Relaxed structures: R-3m PtCoO2(01-12) on P42/mnm GeO2(110)

1 cell of PtCoO2(01-12) on 1 of GeO2(110), with [2-1-10] along [001]; the film is strained by +2.1% and +1.0% in the plane and −1.1% along its normal. The learned potential PET-MAD placed the film on the substrate, for up to three pairs of terminations. DFT then relaxed up to 6 Å on each side of the interface, with the rest of the substrate held and the rest of the film rigid, and the same atoms of each slab alone.

The interface (5 Co, 12 Ge, 34 O and 5 Pt atoms), relaxed in r2SCAN+rVV10:
56
Lattice="2.8753 0 0 0 6.2219 0 0 0 43.2" pbc="T T F"
O 2.872 0.003 6.984
O 1.437 1.957 8.083
O 1.436 4.259 8.074
Ge 1.435 6.22 8.059
Ge 2.874 3.109 8.369
O 0 6.217 9.425
O 2.875 3.111 10.166
Ge 2.875 6.221 11.297
O 1.437 1.223 11.35
Ge 1.437 3.11 11.406
O 1.438 4.997 11.355
O 0 3.111 12.562
O 0 0 13.253
Ge 1.438 0 14.463
O 1.438 1.901 14.463
Ge 0 3.111 14.463
O 1.438 4.321 14.463
O 0 0 15.673
O 0 3.111 16.364
Ge 0 0 17.574
O 1.438 1.21 17.574
Ge 1.438 3.111 17.574
O 1.438 5.012 17.574
O 0 3.111 18.784
O 0 0 19.475
O 1.438 1.891 20.618
Ge 1.438 0.003 20.7
Ge 0 3.095 20.651
O 1.438 4.321 20.7
O 0 0.046 21.94
O 0.001 2.973 22.504
Ge 1.439 3.058 23.725
O 1.438 4.956 23.733
Ge 0.001 6.117 23.88
O 1.438 1.127 24.067
O 0.001 3.11 24.843
O 0.001 6.003 25.881
Co 1.438 0.941 26.487
Pt 0.001 4.057 26.715
O 0.001 2.073 27.105
O 1.438 0.409 28.349
Co 0.001 1.552 28.883
Pt 1.439 4.702 28.917
O 1.438 2.716 29.386
O 0.001 1.051 30.703
Co 1.438 2.211 31.196
Pt 0.001 5.32 31.194
O 0.001 3.361 31.69
O 1.44 1.719 33.009
Co 0.001 2.865 33.518
Pt 1.438 5.979 33.468
O 1.439 4.018 33.983
O 0.001 2.397 35.372
Pt 0 0.399 35.738
Co 1.439 3.64 35.785
O 0 4.726 36.256

The strained slab of R-3m PtCoO2(01-12) alone (5 Co, 10 O and 5 Pt atoms), relaxed in r2SCAN+rVV10:
20
Lattice="2.8753 0 0 0 6.2219 0 0 0 24" pbc="T T F"
O 2.875 5.884 6.906
Co 1.437 0.738 7.394
Pt 2.874 3.985 7.436
O 2.875 1.979 7.826
O 1.437 0.364 9.206
Co 2.874 1.527 9.667
Pt 1.437 4.638 9.709
O 1.437 2.685 10.18
O 2.874 1.036 11.507
Co 1.436 2.194 12.002
Pt 2.874 5.303 12
O 2.874 3.344 12.496
O 1.437 1.702 13.815
Co 2.874 2.848 14.324
Pt 1.436 5.963 14.274
O 1.437 4.001 14.789
O 2.874 2.381 16.178
Pt 2.873 0.383 16.544
Co 1.437 3.623 16.591
O 2.873 4.709 17.062
